Relaxed structures: GaAs0.5Sb0.5/In0.9375Al0.0625As on InAs(001)

Each layer is strained to the substrate's lattice, and an alloy is one quasirandom cell.

A superlattice of the two layers (AlAs38Ga24In23Sb10), relaxed in r2SCAN:
96
Lattice="8.6069 0 0 0 8.6069 0 0 0 35.1445" pbc="T T T"
Ga 8.532 4.271 0.732
Ga 4.309 0.003 0.811
Ga 8.601 0.032 0.781
Ga 4.394 4.304 0.766
As 2.135 0.021 2.135
As 6.471 0.015 2.126
As 6.479 4.288 2.138
Sb 2.142 4.3 2.186
Ga 6.535 6.466 3.436
Ga 6.47 2.138 3.494
Ga 2.059 6.586 3.544
Ga 2.146 2.042 3.593
As 4.339 2.11 4.881
As 8.578 2.12 4.882
Sb 4.33 6.485 4.932
As 8.568 6.494 4.883
Ga 8.598 4.301 6.169
Ga 8.503 0.011 6.269
Ga 4.309 4.172 6.272
Ga 4.418 0.119 6.375
As 6.493 0.05 7.745
Sb 2.125 0.031 7.754
Sb 2.118 4.261 7.75
Sb 6.486 4.282 7.753
Ga 6.467 6.587 9.122
Ga 6.557 2.05 9.231
Ga 2.154 6.452 9.23
Ga 2.022 2.14 9.339
Sb 4.327 2.12 10.71
As 8.557 2.113 10.715
Sb 4.347 6.489 10.708
Sb 8.575 6.482 10.705
Ga 8.487 4.189 12.086
Ga 8.597 0.102 12.192
Ga 4.437 4.3 12.189
Ga 4.306 0.005 12.292
Sb 2.123 4.28 13.523
As 2.114 0.035 13.575
As 6.488 0.024 13.58
As 6.498 4.271 13.583
Ga 2.021 6.546 14.92
Ga 6.568 6.462 14.878
Ga 2.15 2.073 15.013
Ga 6.467 2.134 14.967
As 4.317 2.128 16.305
As 8.601 2.134 16.311
Sb 4.303 6.468 16.28
As 8.591 6.472 16.326
In 0.006 4.287 17.848
In 8.588 0.015 17.884
In 4.295 4.212 17.914
In 4.32 0.08 17.953
As 2.133 0.027 19.43
As 2.133 4.271 19.425
As 6.471 4.281 19.403
As 6.473 0.019 19.453
In 6.455 6.441 20.925
In 2.151 6.452 20.921
In 2.129 2.15 21.007
In 6.475 2.163 20.976
As 4.304 6.45 22.447
As 4.322 2.154 22.502
As 8.586 2.154 22.542
As 8.605 6.45 22.451
In 4.328 4.325 24.01
In 8.582 4.335 24.024
In 4.33 8.582 24.004
In 8.58 8.573 24.018
As 2.155 4.306 25.496
As 2.155 8.602 25.495
As 6.452 4.409 25.595
As 6.452 8.499 25.593
In 2.153 2.153 27.007
In 6.455 2.15 27.014
In 2.153 6.453 27.011
Al 6.454 6.454 27.016
As 4.404 6.452 28.428
As 8.506 6.452 28.431
As 0.003 2.155 28.528
As 4.301 2.155 28.529
In 4.325 4.334 30.015
In 8.586 4.33 30.02
In 4.313 8.576 30.001
In 8.599 8.58 30.006
As 2.155 4.332 31.528
As 2.156 8.579 31.53
As 6.453 8.597 31.527
As 6.452 4.315 31.571
In 6.44 2.13 33.047
In 2.167 2.155 33.035
In 2.15 6.453 33.101
In 6.461 6.48 33.081
As 4.31 2.143 34.609
As 8.601 2.14 34.557
As 4.32 6.468 34.627
As 8.596 6.467 34.63
